Relaxed structures from a DFT study of an O vacancy near the interface of amorphous Al2O3 on β-Ga2O3(-201)

They can include metastable forms and reference structures, such as a clean host or a free molecule. Learned potentials proposed many of the starting structures, and made any amorphous part.

A periodic cell (Al48Ga60O161, charge +2), relaxed in HSE06:
269
Lattice="10.5862 0 0 0.3246 10.5813 0 0 0 25.3893" pbc="T T T"
Al 9.638 5.766 0.001
Al 0.472 9.966 0.044
Ga 5.987 8.671 0.142
Ga 3.687 6.625 0.293
Ga 7.8 0.173 0.375
Ga 9.841 2.255 0.424
Ga 1.678 4.228 0.502
O 3.372 4.828 0.841
O 5.457 6.934 0.788
O 7.641 9.083 1.005
O 0.965 2.663 1.09
O 0.447 5.553 1.117
O 4.789 9.976 1.091
O 9.573 0.476 1.166
O 6.647 1.474 1.246
O 6.178 4.038 1.211
O 8.41 6.188 1.208
O 3.879 1.907 1.273
O 2.616 7.706 1.3
O 10.495 8.514 1.319
O 1.847 10.449 1.327
O 8.792 3.409 1.449
Ga 4.326 3.76 2.13
Ga 6.43 5.896 2.073
Ga 8.679 8.043 2.212
Ga 3.207 9.29 2.177
Ga 2.062 1.602 2.256
Ga 1.041 7.209 2.279
Ga 5.045 0.81 2.458
Ga 7.253 2.915 2.516
Ga 9.349 4.969 2.527
Ga 10.825 10.115 2.635
O 4.907 5.327 3.145
O 2.732 3.22 3.166
O 7.095 7.387 3.157
O 3.3 0.38 3.311
O 9.884 6.733 3.285
O 5.49 2.528 3.357
O 7.636 4.662 3.383
O 2.064 6.041 3.446
O 4.276 8.197 3.417
O 1.473 8.845 3.417
O 0.598 1.086 3.481
O 9.241 9.465 3.455
O 6.448 10.262 3.501
O 8.309 1.773 3.608
O 10.505 3.935 3.577
Ga 3.764 6.515 3.982
Ga 5.966 8.552 4.029
Ga 1.638 4.372 4.082
Ga 7.778 0.112 4.164
Ga 9.991 2.273 4.161
Ga 3.166 0.513 5.173
Ga 5.353 2.643 5.22
Ga 7.533 4.77 5.237
Ga 9.73 6.884 5.153
Ga 1.352 8.955 5.258
O 4.868 0.952 5.716
O 9.24 5.206 5.733
O 0.824 7.282 5.749
O 7.049 3.081 5.756
O 3.038 9.426 5.755
O 4.195 3.836 5.949
O 1.468 4.487 5.941
O 3.641 6.607 5.876
O 5.832 8.708 5.902
O 7.653 0.257 6
O 2.034 1.709 5.968
O 9.843 2.389 6.003
O 6.377 5.958 5.957
O 8.576 8.052 5.956
O 10.762 10.164 5.986
Ga 4.818 5.379 6.942
Ga 4.065 8.346 6.947
Ga 0.469 1.135 6.98
Ga 8.071 2.025 7.019
Ga 2.646 3.248 6.969
Ga 10.256 4.139 6.992
Ga 1.867 6.229 6.958
Ga 7.016 7.49 6.956
Ga 9.195 9.591 6.98
Ga 6.221 10.479 6.978
O 9.274 0.774 8
O 6.503 1.447 8.002
O 0.883 2.899 7.991
O 8.689 3.574 8.009
O 3.071 5.018 7.981
O 0.312 5.661 8
O 5.239 7.116 7.976
O 2.49 7.777 7.953
O 7.417 9.224 7.988
O 4.677 9.89 7.971
O 1.501 0.068 8.214
O 3.682 2.192 8.214
O 5.846 4.319 8.221
O 8.036 6.421 8.216
O 10.224 8.526 8.216
Ga 3.201 0.503 8.743
Ga 1.34 8.962 8.74
Ga 5.362 2.644 8.788
Ga 7.532 4.758 8.795
Ga 9.731 6.849 8.761
Ga 9.143 0.891 9.846
Ga 0.741 3.022 9.84
Ga 2.939 5.122 9.834
Ga 5.129 7.218 9.831
Ga 7.296 9.339 9.84
O 0.246 1.345 10.406
O 2.434 3.457 10.417
O 6.806 7.668 10.428
O 8.978 9.795 10.414
O 4.613 5.567 10.454
O 3.082 0.616 10.607
O 7.973 2.082 10.621
O 10.139 4.211 10.592
O 9.608 6.975 10.635
O 3.966 8.407 10.596
O 1.211 9.075 10.601
O 6.134 10.547 10.595
O 5.235 2.762 10.662
O 7.403 4.877 10.668
O 1.789 6.3 10.655
Ga 1.308 0.248 11.591
Ga 6.418 1.497 11.619
Ga 3.485 2.378 11.649
Ga 8.595 3.632 11.615
Ga 0.176 5.744 11.603
Ga 2.404 7.861 11.6
Ga 10.026 8.712 11.628
Ga 4.593 9.954 11.583
Ga 5.638 4.506 11.715
Ga 7.819 6.609 11.698
O 1.933 1.775 12.599
O 2.844 9.577 12.628
O 10.657 10.255 12.595
O 4.693 1.156 12.707
O 6.87 3.276 12.737
O 4.05 3.944 12.7
O 6.257 6.046 12.726
O 0.642 7.516 12.723
O 8.476 8.142 12.664
O 7.444 0.426 12.826
O 9.62 2.564 12.811
O 1.156 4.654 12.792
O 9.022 5.388 12.755
O 5.626 8.901 12.82
O 3.39 6.848 12.937
Ga 9.153 0.867 13.274
Ga 0.749 2.954 13.308
Ga 2.814 5.165 13.3
Ga 5.092 7.272 13.433
Ga 7.312 9.329 13.39
Al 2.799 9.648 14.388
Al 4.651 1.159 14.5
Al 6.879 3.31 14.517
Al 0.52 7.646 14.502
Al 9.037 5.451 14.553
O 4.429 10.112 14.934
O 6.276 1.722 15.034
O 10.649 6.003 15.05
O 1.274 0.125 15.078
O 9.05 0.924 15.118
O 0.683 2.804 15.12
O 8.513 3.82 15.13
O 2.614 4.965 15.135
O 2.139 8.164 15.126
O 5.642 4.463 15.193
O 7.23 9.453 15.243
O 3.473 2.262 15.291
O 5.269 7.379 15.3
O 9.941 8.704 15.311
O 7.928 6.562 15.406
Al 3.942 3.94 15.722
Al 6.292 6.051 15.867
Al 1.799 1.597 15.959
Al 10.527 10.277 16.037
Al 7.277 0.593 16.121
Al 9.676 2.566 16.084
Al 5.53 9.059 16.192
Al 1.204 5.292 16.265
Al 8.439 8.287 16.39
Al 2.36 8.271 16.933
O 0.154 1.28 16.952
O 5.622 0.134 17.065
O 8.12 2.072 17.109
O 8.798 10.087 17.145
O 0.199 4.124 17.192
O 3.717 4.421 17.332
O 1.491 6.743 17.3
O 3.942 9.041 17.266
O 6.798 8.169 17.378
O 0.982 9.322 17.431
O 2.536 0.983 17.522
O 6.458 5.503 17.548
O 9.274 7.166 17.682
Al 4.066 0.185 17.948
Al 0.945 0.305 18.279
Al 8.031 6.024 18.283
Al 5.033 4.671 18.355
Al 7.482 2.972 18.46
Al 0.316 7.41 18.605
O 5.743 3.111 18.652
O 8.568 4.359 18.735
Al 8.34 0.336 18.761
Al 10.376 4.208 18.888
Al 6.765 8.405 19.138
O 9.968 0.616 19.3
O 7.427 1.629 19.608
O 10.733 5.821 19.588
O 2.31 7.769 19.608
O 4.554 0.644 19.663
O 4.575 5.649 19.72
O 7.499 6.858 19.747
O 5.065 8.534 19.716
O 7.96 9.569 19.721
O 1.984 10.512 19.868
O 0.316 2.961 20.012
O 10.483 8.501 19.993
Al 3.874 7.229 20.1
Al 5.761 2.054 20.23
Al 0.489 0.998 20.688
Al 1.531 8.895 20.805
Al 4.52 9.901 20.826
Al 9.237 9.436 21.039
O 5.9 3.696 21.114
Al 0.241 6.094 21.326
Al 5.1 5.3 21.434
Al 7.959 6.546 21.418
Al 0.498 3.262 21.719
O 9.192 5.324 21.845
O 4.174 6.905 21.816
O 3.061 9.45 21.824
O 10.658 10.381 21.811
O 5.54 1.46 21.971
O 1.508 1.856 21.998
O 1.281 4.802 21.994
O 8.747 8.002 22.016
O 1.022 7.487 22.055
O 5.689 9.357 22.059
O 6.451 6.253 22.169
O 7.959 0.047 22.262
O 9.577 2.571 22.397
O 4.205 4.381 22.721
Al 6.3 0.082 22.769
Al 5.542 3.101 22.821
Al 5.528 7.705 22.847
Al 8.723 3.97 23.08
Al 9.346 0.769 23.205
Al 2.602 4.78 23.209
O 7.072 3.789 23.617
Al 3.179 9.433 23.609
Al 1.798 1.696 23.745
Al 1.08 7.425 23.803
Al 8.688 8.29 23.786
O 6.976 7.992 24.009
O 3.119 0.551 24.12
O 2.008 3.414 24.165
O 4.363 8.232 24.206
O 2.294 6.19 24.251
O 9.966 7.092 24.28
O 1.592 9.013 24.298
O 0.262 1.049 24.357
O 5.229 2.411 24.447
O 9.469 9.774 24.361
O 9.695 4.301 24.483
O 6.313 10.532 24.519
O 8.287 1.724 24.66
Al 4.54 0.945 25.208
Al 6.763 2.902 25.222

A periodic cell (Al48Ga60O161, charge +1, net moment 1 μB), relaxed in HSE06:
269
Lattice="10.5862 0 0 0.3246 10.5813 0 0 0 25.3893" pbc="T T T"
Al 0.52 9.933 0.031
Ga 5.999 8.675 0.14
Ga 9.914 2.247 0.331
Ga 3.712 6.638 0.259
Ga 7.863 0.139 0.411
Ga 1.734 4.202 0.485
O 5.48 6.931 0.795
O 3.409 4.84 0.857
O 7.666 9.059 1.013
O 1.011 2.639 1.089
O 0.44 5.475 1.097
O 4.809 9.955 1.112
O 9.635 0.458 1.155
O 6.228 4.013 1.185
O 8.434 6.106 1.161
O 6.702 1.436 1.261
O 3.922 1.901 1.255
O 2.644 7.684 1.31
O 10.524 8.483 1.325
O 1.885 10.419 1.324
O 8.815 3.376 1.374
Ga 6.477 5.868 2.029
Ga 4.373 3.747 2.106
Ga 2.1 1.585 2.242
Ga 8.724 8.015 2.191
Ga 3.243 9.271 2.174
Ga 1.065 7.186 2.264
Ga 5.087 0.788 2.433
Ga 7.293 2.891 2.49
Ga 9.395 4.939 2.486
Ga 10.863 10.101 2.623
O 4.96 5.305 3.145
O 7.143 7.357 3.146
O 2.775 3.202 3.166
O 3.333 0.376 3.305
O 5.525 2.513 3.344
O 9.908 6.71 3.266
O 7.689 4.627 3.363
O 2.089 6.024 3.44
O 4.309 8.18 3.424
O 1.5 8.829 3.418
O 0.641 1.064 3.49
O 9.275 9.45 3.451
O 6.477 10.245 3.507
O 8.347 1.759 3.6
O 10.533 3.913 3.566
Ga 3.799 6.491 3.96
Ga 6.007 8.526 4.012
Ga 1.668 4.351 4.069
Ga 7.81 0.098 4.155
Ga 10.028 2.252 4.155
Ga 9.745 6.886 5.133
Ga 3.182 0.52 5.159
Ga 5.37 2.646 5.199
Ga 7.554 4.768 5.21
Ga 1.368 8.96 5.251
O 4.882 0.96 5.715
O 7.064 3.085 5.749
O 9.256 5.212 5.726
O 0.835 7.287 5.744
O 3.052 9.436 5.755
O 4.215 3.835 5.949
O 1.485 4.488 5.932
O 3.66 6.604 5.866
O 5.854 8.704 5.894
O 7.673 0.26 5.994
O 2.052 1.713 5.972
O 9.862 2.392 5.998
O 6.402 5.955 5.954
O 8.597 8.054 5.954
O 10.781 10.168 5.993
Ga 4.837 5.383 6.937
Ga 1.883 6.235 6.945
Ga 4.083 8.35 6.933
Ga 0.484 1.143 6.984
Ga 8.085 2.033 7.011
Ga 2.662 3.254 6.969
Ga 10.271 4.147 6.982
Ga 7.033 7.493 6.952
Ga 9.21 9.597 6.981
Ga 6.236 10.485 6.967
O 2.504 7.784 7.949
O 9.284 0.787 8.002
O 6.517 1.455 8
O 0.893 2.912 7.991
O 8.701 3.584 8.005
O 3.08 5.029 7.979
O 0.326 5.67 7.998
O 5.251 7.126 7.974
O 7.43 9.235 7.987
O 4.693 9.896 7.97
O 1.517 0.077 8.218
O 3.695 2.2 8.219
O 5.859 4.327 8.223
O 8.051 6.432 8.219
O 10.24 8.536 8.219
Ga 3.218 0.51 8.748
Ga 1.356 8.971 8.745
Ga 5.376 2.652 8.791
Ga 7.545 4.769 8.797
Ga 9.746 6.86 8.764
Ga 9.137 0.923 9.849
Ga 0.735 3.054 9.84
Ga 2.932 5.156 9.833
Ga 5.122 7.252 9.831
Ga 7.291 9.373 9.841
O 0.243 1.376 10.402
O 2.429 3.49 10.412
O 4.607 5.599 10.45
O 6.802 7.7 10.425
O 8.975 9.825 10.412
O 3.081 0.641 10.611
O 7.963 2.114 10.622
O 10.131 4.244 10.592
O 9.607 7.01 10.638
O 3.963 8.441 10.61
O 1.212 9.106 10.605
O 6.13 10.579 10.603
O 5.232 2.79 10.665
O 7.399 4.907 10.67
O 1.785 6.335 10.667
Ga 1.303 0.282 11.594
Ga 6.414 1.529 11.638
Ga 3.479 2.413 11.649
Ga 8.586 3.663 11.625
Ga 10.751 5.779 11.614
Ga 2.396 7.9 11.622
Ga 10.019 8.749 11.635
Ga 4.589 9.989 11.607
Ga 5.63 4.543 11.718
Ga 7.808 6.65 11.704
O 1.924 1.815 12.595
O 2.831 9.62 12.648
O 10.651 10.293 12.599
O 4.68 1.194 12.715
O 6.859 3.315 12.742
O 4.037 3.986 12.696
O 6.242 6.089 12.723
O 0.633 7.569 12.739
O 8.465 8.183 12.674
O 7.445 0.454 12.835
O 9.614 2.589 12.808
O 1.145 4.686 12.793
O 9.014 5.435 12.752
O 5.625 8.935 12.837
O 3.382 6.888 12.954
Ga 9.151 0.896 13.306
Ga 0.739 2.985 13.321
Ga 2.8 5.204 13.307
Ga 7.306 9.367 13.43
Ga 5.085 7.31 13.463
Al 2.768 9.719 14.415
Al 4.624 1.212 14.518
Al 6.86 3.361 14.532
Al 0.494 7.731 14.525
Al 9.02 5.519 14.554
O 4.405 10.163 14.941
O 6.252 1.768 15.02
O 10.631 6.082 15.041
O 1.253 0.204 15.112
O 9.041 0.962 15.142
O 0.655 2.847 15.125
O 8.501 3.886 15.099
O 2.589 5.021 15.139
O 5.625 4.521 15.204
O 2.104 8.247 15.163
O 3.452 2.324 15.311
O 5.253 7.425 15.326
O 7.208 9.501 15.279
O 7.907 6.618 15.415
O 9.919 8.771 15.367
Al 3.922 4.004 15.739
Al 6.281 6.105 15.912
Al 1.761 1.667 16.013
Al 9.633 2.635 16.08
Al 10.514 10.349 16.113
Al 7.241 0.661 16.159
Al 5.503 9.117 16.228
Al 1.183 5.39 16.267
Al 8.418 8.328 16.448
O 0.1 1.391 17.005
O 8.039 2.183 17.033
Al 2.298 8.396 16.992
O 5.575 0.204 17.067
O 0.159 4.219 17.151
O 8.746 10.146 17.204
O 3.698 4.527 17.334
O 1.456 6.837 17.314
O 3.907 9.124 17.288
O 6.758 8.202 17.413
O 0.962 9.489 17.474
O 2.495 1.091 17.576
O 6.468 5.515 17.576
O 9.254 7.168 17.715
Al 4.013 0.255 17.959
Al 8.057 5.982 18.321
Al 0.846 0.481 18.415
Al 5.005 4.71 18.384
Al 7.431 2.959 18.459
O 5.687 3.134 18.637
Al 0.318 7.398 18.689
O 8.578 4.306 18.771
Al 8.253 0.267 18.867
Al 10.394 4.194 18.86
Al 6.718 8.32 19.195
O 9.817 0.761 19.399
O 7.298 1.587 19.561
O 10.757 5.788 19.589
O 2.243 7.858 19.629
O 4.498 0.632 19.683
O 4.539 5.684 19.745
O 0.591 2.966 19.843
O 7.507 6.782 19.788
O 5.02 8.496 19.752
O 7.891 9.496 19.79
O 1.499 0.102 19.983
O 10.425 8.549 19.964
Al 5.67 2.069 20.222
Al 3.78 7.242 20.169
Al 2.048 3.205 20.827
Al 1.422 9.071 20.815
Al 4.484 9.879 20.835
Al 0.172 1.262 20.911
O 5.928 3.706 21.089
Al 9.202 9.322 21.087
Al 0.371 5.852 21.345
Al 5.114 5.299 21.443
Al 8.025 6.401 21.453
O 1.685 4.72 21.766
O 9.29 5.166 21.83
O 3.029 9.427 21.819
O 10.673 10.241 21.843
O 1.647 1.89 21.943
O 4.167 6.88 21.864
O 5.589 1.456 21.97
O 0.965 7.35 22.041
O 8.759 7.877 22.046
O 5.635 9.343 22.087
O 9.547 2.153 22.171
O 6.473 6.231 22.174
O 8.262 10.444 22.314
Al 6.284 0.046 22.776
Al 5.672 3.1 22.811
O 4.346 4.392 22.817
Al 8.958 3.667 22.906
Al 5.541 7.676 22.857
Al 9.346 0.619 23.203
Al 2.711 4.764 23.225
O 7.271 3.677 23.536
Al 3.178 9.417 23.601
Al 1.809 1.732 23.679
Al 1.057 7.365 23.774
Al 8.695 8.212 23.799
O 6.973 7.971 24.023
O 3.124 0.548 24.109
O 2.117 3.406 24.187
O 4.354 8.2 24.226
O 0.304 1.013 24.327
O 2.291 6.152 24.256
O 9.954 6.978 24.294
O 1.6 8.95 24.288
O 5.335 2.405 24.439
O 9.828 4.078 24.413
O 9.514 9.683 24.388
O 6.287 10.5 24.526
O 8.321 1.625 24.647
Al 4.557 0.965 25.168
Al 6.887 2.869 25.185
Al 9.64 5.581 25.321

A periodic cell (Al48Ga60O161), relaxed in HSE06:
269
Lattice="10.5862 0 0 0.3246 10.5813 0 0 0 25.3893" pbc="T T T"
Al 0.519 9.951 0.012
Ga 6 8.678 0.108
Ga 3.71 6.643 0.233
Ga 9.915 2.266 0.315
Ga 7.866 0.146 0.394
Ga 1.736 4.211 0.467
O 3.411 4.848 0.85
O 5.48 6.936 0.78
O 7.658 9.068 1
O 9.638 0.466 1.142
O 1.01 2.654 1.089
O 0.442 5.49 1.084
O 4.807 9.955 1.096
O 6.693 1.435 1.248
O 3.925 1.905 1.239
O 6.238 4.013 1.16
O 8.433 6.117 1.158
O 2.647 7.685 1.301
O 10.521 8.489 1.318
O 1.885 10.424 1.316
O 8.841 3.38 1.399
Ga 6.48 5.877 2.015
Ga 4.374 3.75 2.094
Ga 2.099 1.59 2.231
Ga 8.721 8.023 2.177
Ga 3.248 9.274 2.16
Ga 1.067 7.189 2.255
Ga 5.093 0.79 2.411
Ga 7.299 2.894 2.468
Ga 9.4 4.941 2.484
Ga 10.863 10.104 2.611
O 4.964 5.309 3.131
O 7.142 7.365 3.137
O 2.781 3.204 3.163
O 3.336 0.381 3.295
O 5.529 2.519 3.331
O 9.911 6.713 3.263
O 7.687 4.632 3.358
O 2.094 6.025 3.436
O 4.311 8.183 3.419
O 1.499 8.832 3.412
O 9.273 9.456 3.44
O 0.64 1.068 3.481
O 6.477 10.25 3.502
O 8.345 1.762 3.597
O 10.539 3.921 3.574
Ga 3.804 6.493 3.956
Ga 6.009 8.532 4.01
Ga 1.676 4.352 4.069
Ga 7.81 0.102 4.154
Ga 10.027 2.256 4.15
Ga 9.752 6.883 5.133
Ga 3.19 0.519 5.152
Ga 5.377 2.645 5.19
Ga 7.559 4.766 5.206
Ga 1.373 8.959 5.248
O 4.89 0.958 5.708
O 7.07 3.082 5.746
O 9.261 5.209 5.724
O 0.845 7.283 5.738
O 3.061 9.433 5.746
O 1.496 4.486 5.933
O 3.669 6.602 5.864
O 5.863 8.703 5.894
O 7.679 0.256 5.994
O 2.059 1.709 5.973
O 9.868 2.388 5.997
O 4.225 3.833 5.951
O 6.41 5.953 5.958
O 8.604 8.051 5.958
O 10.787 10.165 5.995
Ga 4.845 5.381 6.945
Ga 1.89 6.233 6.949
Ga 4.089 8.349 6.936
Ga 0.492 1.139 6.991
Ga 8.092 2.03 7.014
Ga 2.671 3.251 6.976
Ga 10.277 4.144 6.986
Ga 7.042 7.49 6.962
Ga 9.218 9.593 6.991
Ga 6.243 10.483 6.97
O 2.508 7.785 7.947
O 9.29 0.785 8.009
O 6.525 1.451 7.999
O 0.899 2.908 7.994
O 8.708 3.582 8.005
O 3.089 5.028 7.984
O 0.331 5.669 7.996
O 5.258 7.126 7.979
O 7.436 9.231 7.994
O 4.697 9.897 7.965
O 1.527 0.068 8.22
O 3.707 2.192 8.217
O 5.874 4.321 8.225
O 8.064 6.424 8.225
O 10.252 8.527 8.22
Ga 3.225 0.505 8.762
Ga 5.386 2.647 8.798
Ga 7.556 4.763 8.814
Ga 9.757 6.855 8.784
Ga 1.364 8.965 8.764
Ga 2.943 5.153 9.846
Ga 5.13 7.252 9.846
Ga 9.146 0.918 9.865
Ga 0.74 3.053 9.852
Ga 7.304 9.364 9.858
O 0.258 1.367 10.397
O 2.443 3.478 10.4
O 4.626 5.589 10.443
O 6.816 7.686 10.428
O 8.992 9.813 10.411
O 3.087 0.636 10.621
O 7.978 2.112 10.643
O 10.141 4.244 10.602
O 3.967 8.444 10.611
O 1.219 9.096 10.622
O 6.139 10.565 10.619
O 5.249 2.774 10.665
O 7.414 4.896 10.684
O 1.796 6.334 10.676
O 9.625 7.006 10.651
Ga 1.305 0.284 11.615
Ga 0.18 5.775 11.646
Ga 2.409 7.895 11.648
Ga 4.598 9.978 11.634
Ga 6.423 1.524 11.659
Ga 3.483 2.405 11.653
Ga 8.603 3.662 11.661
Ga 5.646 4.532 11.727
Ga 7.819 6.642 11.728
Ga 10.031 8.743 11.666
O 1.929 1.817 12.609
O 10.648 10.302 12.603
O 4.676 1.174 12.719
O 4.053 3.973 12.668
O 6.256 6.071 12.733
O 8.467 8.186 12.668
O 2.827 9.618 12.663
O 7.456 0.441 12.838
O 9.646 2.583 12.819
O 6.86 3.311 12.773
O 1.185 4.671 12.794
O 9.047 5.437 12.765
O 0.641 7.553 12.778
O 3.417 6.882 12.947
O 5.63 8.905 12.855
Ga 9.153 0.904 13.337
Ga 2.841 5.196 13.317
Ga 0.759 2.99 13.371
Ga 7.309 9.358 13.446
Ga 5.11 7.278 13.522
Al 2.745 9.722 14.436
Al 4.606 1.196 14.527
Al 6.834 3.365 14.584
Al 9.066 5.52 14.586
Al 0.517 7.666 14.591
O 4.393 10.142 14.942
O 6.229 1.748 15.006
O 1.23 0.219 15.121
O 8.496 3.9 15.072
O 2.677 5.063 15.126
O 10.693 6.011 15.106
O 9.021 0.977 15.162
O 0.676 2.89 15.181
O 2.112 8.246 15.187
O 3.445 2.3 15.338
O 5.562 4.482 15.314
O 7.203 9.484 15.286
O 7.931 6.655 15.365
O 5.278 7.36 15.375
O 9.926 8.755 15.376
Al 3.867 3.971 15.856
Al 6.36 6.058 16.017
Al 1.742 1.666 16.05
Al 10.472 10.357 16.128
Al 7.229 0.691 16.163
Al 9.608 2.722 16.166
Al 5.501 9.08 16.228
Al 1.312 5.246 16.399
Al 8.418 8.293 16.425
O 0.059 1.393 17.035
O 7.932 2.296 17.006
Al 2.285 8.382 17.015
O 5.564 0.165 17.067
O 10.601 4.184 17.189
O 8.714 10.196 17.206
O 1.471 6.813 17.335
O 3.899 9.1 17.288
O 3.022 4.304 17.368
O 6.746 8.108 17.39
O 6.831 5.201 17.476
O 0.936 9.479 17.478
O 2.468 1.059 17.591
O 9.276 7.183 17.717
Al 3.996 0.228 17.949
Al 7.111 3.299 18.274
Al 0.784 0.461 18.431
Al 8.153 5.942 18.366
O 5.287 3.102 18.554
Al 0.312 7.394 18.68
Al 8.149 0.427 18.837
Al 3.821 4.051 18.926
Al 10.302 4.133 18.922
O 8.545 4.282 18.961
Al 6.726 8.328 19.165
O 9.738 0.725 19.45
O 7.168 1.777 19.389
O 10.746 5.767 19.58
O 2.22 7.891 19.605
O 4.462 0.574 19.673
O 4.335 5.602 19.677
O 5.018 8.451 19.724
O 7.829 9.587 19.749
O 7.52 6.816 19.766
O 0.523 2.913 19.875
O 1.453 0.11 19.989
O 10.406 8.542 19.961
Al 5.591 2.07 20.149
Al 3.746 7.213 20.1
Al 2.078 3.219 20.715
Al 1.392 9.079 20.814
Al 4.468 9.826 20.809
Al 0.166 1.296 20.905
O 5.877 3.716 21.015
Al 9.181 9.389 21.012
Al 0.366 5.85 21.332
Al 5.08 5.306 21.359
Al 8.02 6.428 21.427
O 1.649 4.704 21.759
O 9.284 5.204 21.848
O 4.17 6.895 21.801
O 3.011 9.423 21.808
O 5.564 1.471 21.924
O 1.698 1.92 21.903
O 10.663 10.256 21.85
O 0.961 7.353 22.027
O 8.733 7.928 22.003
O 6.456 6.224 22.124
O 5.627 9.341 22.068
O 9.558 2.174 22.189
O 8.246 10.487 22.29
Al 6.262 0.068 22.735
Al 5.653 3.115 22.748
O 4.326 4.404 22.768
Al 5.535 7.667 22.816
Al 8.951 3.692 22.887
Al 9.342 0.63 23.181
Al 2.689 4.755 23.189
O 7.253 3.679 23.492
Al 1.81 1.743 23.633
Al 3.171 9.417 23.581
Al 1.052 7.368 23.755
Al 8.688 8.236 23.752
O 6.969 7.964 23.997
O 3.113 0.547 24.094
O 2.114 3.407 24.181
O 2.283 6.147 24.239
O 4.346 8.188 24.201
O 0.307 1.026 24.314
O 9.943 7 24.276
O 1.594 8.952 24.28
O 5.316 2.414 24.396
O 9.802 4.093 24.417
O 9.497 9.704 24.377
O 6.273 10.507 24.494
O 8.311 1.65 24.651
Al 4.548 0.974 25.139
Al 6.865 2.874 25.137
Al 9.637 5.607 25.311
